Relaxed structures from a DFT study of the gas-phase silylation ScCl3 + SiH4 → Sc(SiH3)Cl2 + HCl

They can include metastable forms and fragments. Learned potentials proposed many of the starting structures.

The reactants' complex (3 Cl, 4 H, 1 Sc and 1 Si atoms, singlet), relaxed in ωB97X-D3(BJ):
9
pbc="F F F"
Sc 0.078 -0.718 1.464
Cl -1.008 0.265 3.203
Cl -1.028 -2.325 0.271
Cl 2.356 -0.629 1.429
Si -0.07 0.663 -1.335
H 0.522 1.965 -1.707
H -1.355 0.398 -2.008
H -0.393 0.828 0.138
H 0.897 -0.446 -1.455
